Relaxed crystal structures

NiH6C4O6 (P21/c), relaxed in r2SCAN+U+rVV10:
{"group": "P2_1/c", "cell": {"a": 4.978, "b": 6.894, "c": 8.951, "beta": 108.45}, "sites": [["Ni", "2a", 0, 0, 0], ["H", "4e", 0.2088, 0, 0.4163], ["H", "4e", 0.3472, 0.1851, 0.3234], ["H", "4e", 0.4695, 0.198, 0.0668], ["C", "4e", 0.0985, 0.7026, 0.2162], ["C", "4e", 0.1988, 0.1548, 0.3879], ["O", "4e", 0.1984, 0.617, 0.3473], ["O", "4e", 0.239, 0.6739, 0.6691], ["O", "4e", 0.265, 0.2332, 0.0289]]}

Ni2O(OH)2 (R-3m), relaxed in HSE06+D3:
{"group": "R-3m", "cell": {"a": 3.039, "c": 20.546}, "sites": [["O", "3a", 0, 0, 0], ["Ni", "6c", 0, 0, 0.3906], ["O", "6c", 0, 0, 0.2264], ["H", "6c", 0, 0, 0.1798]]}

Ni4O3(OH)2 (P-3m1), relaxed in r2SCAN+U+rVV10:
{"group": "P-3m1", "cell": {"a": 3.006, "c": 11.688}, "sites": [["O", "1a", 0, 0, 0], ["Ni", "2d", "1/3", "2/3", 0.101], ["O", "2d", "2/3", "1/3", 0.2022], ["Ni", "2c", 0, 0, 0.3043], ["O", "2d", "1/3", "2/3", 0.3939], ["H", "2d", "1/3", "2/3", 0.4763]]}

Ni5O5·H2O (P-1), relaxed in r2SCAN+U+rVV10:
{"group": "P-1", "cell": {"a": 2.929, "b": 2.947, "c": 25.793, "alpha": 91.91, "beta": 92.86, "gamma": 90.13}, "sites": [["Ni", "2i", 0.7688, 0.7619, 0.0406], ["O", "2i", 0.2688, 0.2619, 0.0406], ["Ni", "2i", 0.3064, 0.2856, 0.1217], ["O", "2i", 0.8064, 0.7856, 0.1217], ["Ni", "2i", 0.8439, 0.8093, 0.2028], ["O", "2i", 0.344, 0.3094, 0.2028], ["Ni", "2i", 0.3811, 0.3327, 0.2841], ["O", "2i", 0.8813, 0.833, 0.284], ["Ni", "2i", 0.9153, 0.8555, 0.3642], ["O", "2i", 0.4143, 0.3521, 0.365], ["O", "2i", 0.8266, 0.7675, 0.4515], ["H", "2i", 0.1311, 0.7264, 0.4671], ["H", "2i", 0.7309, 0.4743, 0.4352]]}

Ni16O15(OH)2 (P-3m1), relaxed in r2SCAN+U+rVV10:
{"group": "P-3m1", "cell": {"a": 2.966, "c": 40.532}, "sites": [["O", "1a", 0, 0, 0], ["Ni", "2d", "1/3", "2/3", 0.0295], ["O", "2d", "2/3", "1/3", 0.059], ["Ni", "2c", 0, 0, 0.0885], ["O", "2d", "1/3", "2/3", 0.118], ["Ni", "2d", "2/3", "1/3", 0.1475], ["O", "2c", 0, 0, 0.177], ["Ni", "2d", "1/3", "2/3", 0.2065], ["O", "2d", "2/3", "1/3", 0.236], ["Ni", "2c", 0, 0, 0.2656], ["O", "2d", "1/3", "2/3", 0.2951], ["Ni", "2d", "2/3", "1/3", 0.3246], ["O", "2c", 0, 0, 0.3541], ["Ni", "2d", "1/3", "2/3", 0.3836], ["O", "2d", "2/3", "1/3", 0.4131], ["Ni", "2c", 0, 0, 0.4429], ["O", "2d", "1/3", "2/3", 0.4692], ["H", "2d", "1/3", "2/3", 0.4929]]}

Ni16O15(OH)2 (P-1), relaxed in r2SCAN+U+rVV10:
{"group": "P-1", "cell": {"a": 6.58, "b": 6.61, "c": 7.835, "alpha": 104.74, "beta": 85.09, "gamma": 72.5}, "sites": [["O", "2i", 0.3056, 0.9194, 0.0265], ["Ni", "2i", 0.6617, 0.8139, 0.0625], ["O", "2i", 0.973, 0.7234, 0.0933], ["Ni", "2i", 0.2911, 0.6423, 0.1197], ["O", "2i", 0.6136, 0.5594, 0.1459], ["Ni", "2i", 0.9423, 0.461, 0.1745], ["O", "2i", 0.2719, 0.3741, 0.202], ["Ni", "2i", 0.5924, 0.2944, 0.24], ["O", "2i", 0.909, 0.2127, 0.2754], ["Ni", "2i", 0.2306, 0.122, 0.3], ["O", "2i", 0.5582, 0.0269, 0.3201], ["Ni", "2i", 0.8856, 0.9411, 0.3485], ["O", "2i", 0.208, 0.8526, 0.381], ["Ni", "2i", 0.5293, 0.765, 0.4119], ["O", "2i", 0.8511, 0.6769, 0.4398], ["Ni", "2i", 0.1758, 0.5873, 0.4688], ["O", "1h", 0.5, 0.5, 0.5], ["H", "2i", 0.1517, 0.9569, 0.0204]]}

Ni16O15(OH)2 (P-3m1), relaxed in r2SCAN+U+rVV10:
{"group": "P-3m1", "cell": {"a": 2.966, "c": 81.072}, "sites": [["Ni", "1a", 0, 0, 0], ["O", "2d", "1/3", "2/3", 0.0148], ["Ni", "2d", "2/3", "1/3", 0.0295], ["O", "2c", 0, 0, 0.0443], ["Ni", "2d", "1/3", "2/3", 0.059], ["O", "2d", "2/3", "1/3", 0.0738], ["Ni", "2c", 0, 0, 0.0885], ["O", "2d", "1/3", "2/3", 0.1033], ["Ni", "2d", "2/3", "1/3", 0.118], ["O", "2c", 0, 0, 0.1328], ["Ni", "2d", "1/3", "2/3", 0.1475], ["O", "2d", "2/3", "1/3", 0.1623], ["Ni", "2c", 0, 0, 0.177], ["O", "2d", "1/3", "2/3", 0.1918], ["Ni", "2d", "2/3", "1/3", 0.2065], ["O", "2c", 0, 0, 0.2213], ["Ni", "2d", "1/3", "2/3", 0.236], ["O", "2d", "2/3", "1/3", 0.2508], ["Ni", "2c", 0, 0, 0.2655], ["O", "2d", "1/3", "2/3", 0.2803], ["Ni", "2d", "2/3", "1/3", 0.295], ["O", "2c", 0, 0, 0.3098], ["Ni", "2d", "1/3", "2/3", 0.3245], ["O", "2d", "2/3", "1/3", 0.3393], ["Ni", "2c", 0, 0, 0.354], ["O", "2d", "1/3", "2/3", 0.3688], ["Ni", "2d", "2/3", "1/3", 0.3835], ["O", "2c", 0, 0, 0.3983], ["Ni", "2d", "1/3", "2/3", 0.413], ["O", "2d", "2/3", "1/3", 0.4278], ["Ni", "2c", 0, 0, 0.4427], ["O", "2d", "1/3", "2/3", 0.4558], ["H", "2d", "1/3", "2/3", 0.4677], ["H", "2d", "2/3", "1/3", 0.4749], ["O", "2d", "2/3", "1/3", 0.4867], ["Ni", "1b", 0, 0, 0.5]]}
